Relaxed crystal structures

Tl2CuF4 (C2/m), relaxed in r2SCAN:
{"group": "C2/m", "cell": {"a": 13.759, "b": 4.291, "c": 4.089, "beta": 102.7}, "sites": [["Tl", "4i", 0.356, 0, 0.3705], ["Cu", "2a", 0, 0, 0], ["F", "2b", 0, 0.5, 0], ["F", "2c", 0, 0, 0.5], ["F", "4i", 0.1402, 0, 0.0963]]}

Cs2CuF4 (Cmce), relaxed in r2SCAN:
{"group": "Cmce", "cell": {"a": 14.018, "b": 6.245, "c": 6.245}, "sites": [["Cu", "4a", 0, 0, 0], ["Cs", "8d", 0.3556, 0, 0], ["F", "8d", 0.1368, 0, 0], ["F", "8f", 0, 0.2158, 0.2158]]}

K3Cu2F7 (Immm), relaxed in HSE06:
{"group": "Immm", "cell": {"a": 4.062, "b": 4.308, "c": 20.292}, "sites": [["K", "2a", 0, 0, 0], ["K", "4i", 0, 0, 0.181], ["Cu", "4i", 0, 0, 0.4046], ["F", "2c", 0.5, 0.5, 0], ["F", "4i", 0, 0, 0.3112], ["F", "4j", 0.5, 0, 0.094], ["F", "4j", 0.5, 0, 0.4057]]}

Cs3CuF5 (P4/mbm), relaxed in r2SCAN:
{"group": "P4/mbm", "cell": {"a": 6.191, "c": 10.002}, "sites": [["Cu", "2d", 0, 0.5, 0], ["F", "4g", 0.2169, 0.7169, 0], ["F", "4f", 0, 0.5, 0.1933], ["Cs", "4e", 0, 0, 0.2022], ["Cs", "2c", 0, 0.5, 0.5], ["F", "2b", 0, 0, 0.5]]}

K7Cu2F11 (I4/mmm), relaxed in r2SCAN:
{"group": "I4/mmm", "cell": {"a": 3.923, "c": 42.434}, "sites": [["K", "2b", 0, 0, 0.5], ["K", "4e", 0, 0, 0.4059], ["K", "4e", 0, 0, 0.1577], ["K", "4e", 0, 0, 0.281], ["Cu", "4e", 0, 0, 0.0483], ["F", "2a", 0, 0, 0], ["F", "8g", 0, 0.5, 0.0478], ["F", "4e", 0, 0, 0.0966], ["F", "4e", 0, 0, 0.3429], ["F", "4e", 0, 0, 0.2192]]}

Sr2CuF6 (P21), relaxed in r2SCAN:
{"group": "P2_1", "cell": {"a": 4.079, "b": 4.086, "c": 16.372, "beta": 96.2}, "sites": [["Cu", "2a", 0.1571, 0.848, 0.072], ["Sr", "2a", 0.6299, 0.2402, 0.2327], ["Sr", "2a", 0.2111, 0.7449, 0.4108], ["F", "2a", 0.2098, 0.4953, -0.0001], ["F", "2a", 0.088, 0.1792, 0.1486], ["F", "2a", 0.5327, 0.7297, 0.1438], ["F", "2a", 0.1709, 0.2457, 0.3225], ["F", "2a", 0.673, 0.7423, 0.321], ["F", "2a", 0.2502, 0.2451, 0.5003]]}

Sr2CuF6 (P21), relaxed in PBEsol:
{"group": "P2_1", "cell": {"a": 4.073, "b": 4.076, "c": 16.353, "beta": 96.61}, "sites": [["Cu", "2a", 0.1508, 0.848, 0.0736], ["Sr", "2a", 0.6228, 0.2365, 0.2345], ["Sr", "2a", 0.2089, 0.7414, 0.4114], ["F", "2a", 0.2071, 0.5019, 0.0004], ["F", "2a", 0.0791, 0.1759, 0.1509], ["F", "2a", 0.5245, 0.7269, 0.1464], ["F", "2a", 0.1664, 0.2424, 0.3236], ["F", "2a", 0.6685, 0.7389, 0.3222], ["F", "2a", 0.2503, 0.2417, 0.5004]]}

Sr2CuF6 (Cmce), relaxed in PBEsol:
{"group": "Cmce", "cell": {"a": 16.292, "b": 5.71, "c": 5.705}, "sites": [["Cu", "4a", 0, 0, 0], ["Sr", "8d", 0.3382, 0, 0], ["F", "16g", 0.0812, 0.1663, 0.1668], ["F", "8e", 0.25, 0.2571, 0.25]]}

Pb2CuF6 (P21), relaxed in r2SCAN:
{"group": "P2_1", "cell": {"a": 4.162, "b": 4.16, "c": 16.636, "beta": 96.18}, "sites": [["Cu", "2a", 0.1552, 0.848, 0.0703], ["Pb", "2a", 0.6262, 0.2406, 0.2297], ["Pb", "2a", 0.2113, 0.7472, 0.4099], ["F", "2a", 0.2021, 0.4986, 0], ["F", "2a", 0.0905, 0.1732, 0.146], ["F", "2a", 0.5259, 0.7309, 0.1397], ["F", "2a", 0.177, 0.2493, 0.3208], ["F", "2a", 0.6738, 0.7482, 0.3189], ["F", "2a", 0.2499, 0.2484, 0.5007]]}
